Relaxed surfaces of Zr4OC3 (Pm-3m)

Miller indices refer to the conventional cell with roughly a = 4.7 Å. A slab's termination, or an adsorbate's site, needn't be the most stable one. Unless it was free, the lattice is the bulk crystal's, which may come from another functional.

A (100) slab (9 C, 3 O and 12 Zr atoms), relaxed in r2SCAN with the first 8 atoms held:
24
Lattice="4.6745 0 0 0 4.6745 0 0 0 26.6861" pbc="T T F"
C 0 0 12.174
Zr 2.337 0 12.174
Zr 0 2.337 12.174
O 2.337 2.337 12.174
Zr 0 0 14.512
C 2.337 0 14.512
C 0 2.337 14.512
Zr 2.337 2.337 14.512
C 0 0 7.419
Zr 2.337 0 7.625
Zr 0 2.337 7.625
O 2.337 2.337 7.562
C 2.337 0 9.793
C 0 2.337 9.793
Zr 0 0 9.883
Zr 2.337 2.337 9.856
Zr 2.337 0 16.826
Zr 0 2.337 16.826
C 0 0 16.898
O 2.337 2.337 16.882
Zr 0 0 19.11
Zr 2.337 2.337 19.11
C 2.337 0 19.163
C 0 2.337 19.163

A (310) slab (21 C, 7 O and 28 Zr atoms), relaxed in r2SCAN with the first 20 atoms held:
56
Lattice="4.6745 0 0 0 14.7819 0 0 0 25.3474" pbc="T T F"
Zr 0 4.435 11.195
O 2.337 4.435 11.195
Zr 0 11.826 11.195
C 2.337 11.826 11.195
C 0 2.217 11.935
Zr 2.337 2.217 11.935
C 0 9.608 11.935
Zr 2.337 9.608 11.935
Zr 0 0 12.674
O 2.337 0 12.674
Zr 0 7.391 12.674
C 2.337 7.391 12.674
C 0 5.174 13.413
Zr 2.337 5.174 13.413
C 0 12.565 13.413
Zr 2.337 12.565 13.413
Zr 0 2.956 14.152
C 2.337 2.956 14.152
Zr 0 10.347 14.152
O 2.337 10.347 14.152
C 0 0.468 7.478
Zr 2.337 0.505 7.627
Zr 0 5.797 8.325
C 2.337 5.791 8.328
O 2.337 13.271 8.333
Zr 0 13.278 8.398
C 0 11.025 8.895
C 0 3.795 9.016
Zr 2.337 3.765 9.089
Zr 2.337 11.102 9.12
C 2.337 1.45 9.584
Zr 0 1.516 9.636
O 2.337 8.944 9.793
Zr 0 8.965 9.837
C 0 6.669 10.348
Zr 2.337 6.756 10.373
C 0 14.037 10.444
Zr 2.337 14.058 10.521
Zr 2.337 8.101 14.847
C 0 8.154 14.916
C 0 0.738 15.002
Zr 2.337 0.671 14.968
Zr 0 13.202 15.547
C 2.337 13.253 15.63
Zr 0 5.882 15.737
O 2.337 5.95 15.68
Zr 2.337 3.655 16.23
Zr 2.337 11.063 16.265
C 0 3.602 16.409
C 0 11.09 16.359
Zr 0 1.62 16.965
O 2.337 1.629 16.997
Zr 0 8.89 17
C 2.337 8.848 17.107
C 0 6.762 17.771
Zr 2.337 6.846 17.758

A (110) slab (12 C, 4 O and 16 Zr atoms), relaxed in r2SCAN:
32
Lattice="4.6745 0 0 0 6.6107 0 0 0 28.2214" pbc="T T F"
C 0 5.046 7.646
Zr 2.337 4.963 7.727
C 2.337 3.373 9.108
Zr 0 3.377 9.205
O 2.337 6.502 9.222
Zr 0 6.511 9.256
Zr 2.337 1.63 10.738
C 0 1.668 10.734
C 0 4.942 10.783
Zr 2.337 4.934 10.905
C 2.337 0.018 12.447
Zr 0 0.012 12.48
Zr 0 3.304 12.474
O 2.337 3.285 12.476
C 0 1.65 14.099
Zr 2.337 1.669 14.085
C 0 4.956 14.122
Zr 2.337 4.974 14.137
Zr 0 3.318 15.742
Zr 0 6.61 15.747
O 2.337 6.59 15.746
C 2.337 3.323 15.774
Zr 2.337 1.629 17.316
C 0 1.637 17.438
Zr 2.337 4.935 17.483
C 0 4.974 17.488
Zr 0 0.072 19.016
Zr 0 3.206 18.965
O 2.337 3.197 18.999
C 2.337 0.068 19.114
Zr 2.337 1.657 20.494
C 0 1.74 20.575

A (310) slab (21 C, 7 O and 28 Zr atoms), relaxed in r2SCAN with the first 24 atoms held:
56
Lattice="4.6745 0 0 0 14.7819 0 0 0 24.6083" pbc="T T F"
Zr 0 5.913 10.456
C 2.337 5.913 10.456
Zr 0 13.304 10.456
O 2.337 13.304 10.456
C 0 3.695 11.195
Zr 2.337 3.695 11.195
C 0 11.086 11.195
Zr 2.337 11.086 11.195
Zr 0 1.478 11.935
C 2.337 1.478 11.935
Zr 0 8.869 11.935
O 2.337 8.869 11.935
C 0 6.652 12.674
Zr 2.337 6.652 12.674
C 0 14.043 12.674
Zr 2.337 14.043 12.674
Zr 0 4.435 13.413
O 2.337 4.435 13.413
Zr 0 11.826 13.413
C 2.337 11.826 13.413
C 0 2.217 14.152
Zr 2.337 2.217 14.152
C 0 9.608 14.152
Zr 2.337 9.608 14.152
Zr 0 7.195 7.628
O 2.337 7.196 7.585
Zr 0 14.628 7.572
C 2.337 14.648 7.576
C 0 5.168 8.179
C 0 12.596 8.264
Zr 2.337 12.576 8.345
Zr 2.337 5.163 8.408
O 2.337 2.997 9.049
C 2.337 10.369 8.977
Zr 0 3.034 9.097
Zr 0 10.422 9.061
C 0 0.732 9.597
Zr 2.337 0.841 9.606
C 0 8.113 9.598
Zr 2.337 8.167 9.617
O 2.337 0.013 14.965
Zr 0 7.34 14.995
C 2.337 7.406 15.044
Zr 0 14.74 15.011
Zr 2.337 5.094 15.532
Zr 2.337 12.507 15.519
C 0 5.117 15.609
C 0 12.524 15.671
Zr 0 10.357 16.216
Zr 0 2.962 16.259
O 2.337 10.361 16.3
C 2.337 2.935 16.373
Zr 2.337 0.927 17.042
Zr 2.337 8.338 17.012
C 0 0.85 17.051
C 0 8.376 17.146
